Relaxed structures: P2/c InNbO4(010) on Fm-3m LiCl(100)

1 cell of InNbO4(010) on 2 of LiCl(100), with [001] along [001]; the film is strained by +5.0% and −1.4% in the plane and −2.1% along its normal. The learned potential PET-MAD placed the film on the substrate, for up to three pairs of terminations. DFT then relaxed up to 6 Å on each side of the interface, with the rest of the substrate held and the rest of the film rigid, and the same atoms of each slab alone.

The interface (16 Cl, 8 In, 16 Li, 8 Nb and 32 O atoms), relaxed in r2SCAN+rVV10:
80
Lattice="3.5939 3.5939 0 -3.5939 3.5939 0 0 0 56" pbc="T T F"
Cl -3.591 3.591 7.471
Cl 0.003 3.591 7.471
Li -1.794 1.8 7.648
Li 1.8 1.8 7.648
Li -3.585 3.6 10.012
Li 0.009 3.6 10.012
Cl -1.797 5.388 10.078
Cl 1.797 5.388 10.078
Cl 0 0 12.597
Li -1.797 1.797 12.597
Li 1.797 1.797 12.597
Cl 0 3.594 12.597
Li 0 0 15.138
Cl -1.797 1.797 15.138
Cl 1.797 1.797 15.138
Li 0 3.594 15.138
Cl 0 0 17.68
Li -1.797 1.797 17.68
Li 1.797 1.797 17.68
Cl 0 3.594 17.68
Li 0 0 20.221
Cl -1.797 1.797 20.221
Cl 1.797 1.797 20.221
Li 0 3.594 20.221
Li -1.747 1.807 22.749
Li 1.74 1.78 22.749
Cl 0.009 3.628 22.755
Cl -0.013 7.145 22.754
Cl 1.652 1.737 25.29
Cl -1.657 1.839 25.291
Li 0.054 3.777 25.304
Li -0.062 6.986 25.304
O 0.16 3.852 27.245
O -0.166 6.907 27.246
In -0.003 1.786 27.711
Nb -0.004 5.38 28.325
O -1.718 2.096 28.849
O -1.882 5.067 28.849
O 0.068 3.944 29.983
O -0.074 6.81 29.984
Nb -1.799 3.579 30.48
In 1.794 3.58 31.16
O 1.416 1.472 31.582
O -1.423 2.093 31.583
O 3.216 3.272 32.884
O 0.37 3.891 32.882
In -0.002 1.784 33.29
Nb -0.003 5.378 33.995
O -1.72 2.145 34.486
O -1.88 5.014 34.483
O 0.077 3.942 35.627
O -0.084 6.809 35.627
Nb -1.8 3.58 36.117
In 1.794 3.581 36.822
O 1.419 1.474 37.227
O -1.424 2.094 37.228
O 3.216 3.272 38.546
O 0.37 3.891 38.544
In -0.002 1.784 38.951
Nb -0.003 5.378 39.656
O -1.72 2.145 40.148
O -1.88 5.014 40.145
O 0.077 3.942 41.289
O -0.084 6.809 41.289
Nb -1.8 3.58 41.778
In 1.794 3.581 42.484
O 1.419 1.474 42.889
O -1.424 2.094 42.89
O 3.215 3.275 44.186
O 0.372 3.888 44.185
In -0.002 1.784 44.617
Nb -0.002 5.379 45.276
O -1.733 2.127 45.795
O -1.865 5.034 45.794
O 0.056 3.898 46.929
O -0.062 6.856 46.93
Nb -1.799 3.581 47.506
In 1.795 3.581 47.944
O -1.628 2.03 48.539
O -1.968 5.133 48.538

The strained slab of P2/c InNbO4(010) alone (8 In, 8 Nb and 32 O atoms), relaxed in r2SCAN+rVV10:
48
Lattice="3.5939 3.5939 0 -3.5939 3.5939 0 0 0 34.56" pbc="T T F"
O 0.17 3.826 6.628
O -0.176 6.923 6.629
In -0.003 1.781 7.22
Nb -0.003 5.374 7.662
O -1.74 2.093 8.246
O -1.86 5.061 8.246
O 0.063 3.917 9.365
O -0.069 6.831 9.366
Nb -1.8 3.578 9.884
In 1.794 3.578 10.547
O 1.419 1.474 10.979
O -1.426 2.088 10.98
O 3.216 3.269 12.278
O 0.37 3.888 12.276
In -0.002 1.781 12.684
Nb -0.003 5.374 13.388
O -1.72 2.142 13.88
O -1.881 5.011 13.877
O 0.077 3.939 15.021
O -0.084 6.806 15.021
Nb -1.8 3.577 15.51
In 1.794 3.578 16.216
O 1.419 1.471 16.621
O -1.424 2.091 16.622
O 3.216 3.269 17.94
O 0.37 3.888 17.937
In -0.002 1.781 18.345
Nb -0.003 5.374 19.05
O -1.72 2.142 19.541
O -1.881 5.011 19.538
O 0.077 3.939 20.683
O -0.084 6.806 20.683
Nb -1.8 3.577 21.172
In 1.794 3.578 21.878
O 1.419 1.471 22.283
O -1.424 2.091 22.284
O 3.215 3.272 23.579
O 0.372 3.885 23.579
In -0.002 1.781 24.011
Nb -0.002 5.376 24.67
O -1.733 2.124 25.189
O -1.865 5.031 25.187
O 0.056 3.894 26.323
O -0.062 6.853 26.324
Nb -1.799 3.577 26.9
In 1.795 3.578 27.338
O -1.628 2.026 27.933
O -1.968 5.13 27.932
